Relaxed structures: Ge0.90625Sn0.09375/Ge on Si0.21875Ge0.78125(110)

Each layer is strained to the substrate's lattice, and an alloy is one quasirandom cell.

Bulk Ge0.90625Sn0.09375, strained in its (110) plane (29 Ge and 3 Sn atoms), relaxed in r2SCAN+rVV10:
32
Lattice="7.9224 0 0 0 11.204 0 0 0 8.219" pbc="T T T"
Ge 3.979 0.038 1.047
Ge 1.962 4.156 1.045
Ge 0.002 5.569 1.042
Ge 7.911 0.059 1.062
Ge 5.956 4.143 1.057
Ge 3.954 5.493 1.131
Ge 5.961 9.809 1.052
Ge 1.971 9.889 1.132
Ge 5.941 8.337 2.995
Ge 3.964 1.437 3.069
Ge 7.919 1.429 3.07
Ge 1.962 2.812 3.068
Ge 5.959 2.798 3.081
Ge 0.013 6.965 3.064
Ge 3.944 6.963 3.06
Ge 1.976 8.421 3.076
Ge 3.973 5.52 5.025
Ge 1.966 9.9 5.021
Ge 0.06 0.136 5.109
Ge 3.899 0.115 5.119
Ge 5.956 4.143 5.105
Ge 1.962 4.167 5.118
Ge 7.904 5.596 5.122
Sn 5.955 9.79 5.13
Ge 0.016 1.414 7.207
Ge 3.943 1.409 7.206
Ge 1.981 2.839 7.206
Ge 5.939 2.812 7.191
Sn 4.023 6.877 7.203
Ge 7.871 6.892 7.21
Sn 1.904 8.519 7.183
Ge 6.032 8.409 7.296

A superlattice of the two layers (122 Ge and 6 Sn atoms), relaxed in r2SCAN:
128
Lattice="7.9224 0 0 0 11.204 0 0 0 32.4828" pbc="T T T"
Ge 1.979 4.198 1.018
Ge 5.937 4.22 1.039
Ge 0.011 5.608 1.04
Ge 3.944 5.612 1.003
Ge 1.982 9.782 1.028
Ge 5.935 9.785 1.024
Ge 0 11.188 1.045
Ge 3.956 0 1.068
Ge 0.005 1.433 3.01
Ge 1.968 2.839 3.038
Ge 5.949 2.811 3.028
Ge 3.938 6.963 3.025
Ge 5.939 8.328 2.974
Ge 1.975 8.416 3.05
Ge 3.951 1.438 3.055
Ge 0.015 6.964 3.075
Ge 3.975 5.503 4.979
Ge 1.959 9.924 4.974
Ge 3.9 0.126 5.105
Ge 0.053 0.163 5.071
Ge 5.957 4.124 5.079
Ge 1.958 4.163 5.103
Ge 7.899 5.587 5.115
Sn 5.956 9.801 5.097
Sn 1.904 8.528 7.133
Ge 0.014 1.417 7.182
Ge 3.942 1.411 7.19
Ge 1.98 2.838 7.187
Ge 5.937 2.812 7.172
Sn 4.019 6.879 7.153
Ge 7.873 6.898 7.187
Ge 6.03 8.414 7.264
Ge 3.977 0.037 9.24
Ge 7.911 0.056 9.249
Ge 1.961 4.16 9.24
Ge 5.954 4.155 9.245
Ge 0.003 5.577 9.236
Ge 5.959 9.809 9.243
Ge 3.95 5.505 9.314
Ge 1.971 9.884 9.315
Ge 5.941 8.345 11.193
Ge 3.966 1.436 11.257
Ge 7.916 1.428 11.256
Ge 1.962 2.811 11.26
Ge 5.958 2.804 11.264
Ge 0.011 6.971 11.254
Ge 3.944 6.971 11.25
Ge 1.975 8.423 11.265
Ge 3.973 5.529 13.219
Ge 1.965 9.898 13.213
Ge 0.057 0.134 13.296
Ge 3.899 0.112 13.303
Ge 5.955 4.15 13.287
Ge 1.963 4.175 13.302
Ge 7.904 5.6 13.305
Sn 5.953 9.784 13.341
Ge 0.022 1.426 15.383
Ge 3.941 1.419 15.375
Ge 5.939 2.814 15.364
Ge 1.984 2.857 15.389
Sn 4.018 6.869 15.414
Ge 7.877 6.887 15.394
Sn 1.905 8.522 15.385
Ge 6.033 8.398 15.512
Ge 3.984 0.044 17.421
Ge 7.916 5.567 17.443
Ge 7.911 0.079 17.455
Ge 5.959 4.125 17.456
Ge 1.962 4.151 17.468
Ge 5.967 9.824 17.472
Ge 1.971 9.905 17.548
Ge 3.967 5.489 17.571
Ge -0.001 6.998 19.436
Ge 3.979 1.396 19.461
Ge 7.912 1.392 19.503
Ge 1.974 2.774 19.477
Ge 5.954 2.798 19.496
Ge 3.967 6.997 19.482
Ge 1.982 8.411 19.475
Ge 5.946 8.416 19.468
Ge 1.986 4.199 21.465
Ge 5.942 4.217 21.478
Ge 0.008 5.616 21.46
Ge 3.959 5.622 21.495
Ge 1.987 9.78 21.494
Ge 5.941 9.784 21.487
Ge 0.003 11.182 21.487
Ge 3.964 11.198 21.466
Ge 0.002 1.392 23.48
Ge 3.964 1.394 23.473
Ge 1.982 2.805 23.475
Ge 5.945 2.807 23.478
Ge 0.005 6.994 23.481
Ge 3.961 6.994 23.505
Ge 1.984 8.404 23.503
Ge 5.943 8.399 23.492
Ge 0 0.007 25.493
Ge 3.964 0.007 25.488
Ge 1.981 4.189 25.488
Ge 5.944 4.191 25.492
Ge 0.002 5.601 25.489
Ge 3.962 5.597 25.5
Ge 1.981 9.802 25.499
Ge 5.944 9.798 25.49
Ge 0 1.395 27.5
Ge 3.962 1.396 27.5
Ge 1.98 2.804 27.498
Ge 5.943 2.805 27.501
Ge 0.002 6.992 27.499
Ge 3.96 6.992 27.499
Ge 1.981 8.407 27.5
Ge 5.942 8.402 27.491
Ge 3.963 0.006 29.51
Ge 7.919 0.005 29.505
Ge 1.979 4.188 29.51
Ge 5.942 4.191 29.513
Ge 0 5.603 29.513
Ge 3.96 5.599 29.501
Ge 1.98 9.804 29.501
Ge 5.941 9.798 29.489
Ge 3.964 1.385 31.53
Ge 7.915 1.383 31.522
Ge 1.978 2.786 31.514
Ge 5.941 2.805 31.527
Ge 3.96 7.003 31.491
Ge 7.92 7.004 31.516
Ge 1.981 8.409 31.498
Ge 5.939 8.414 31.492
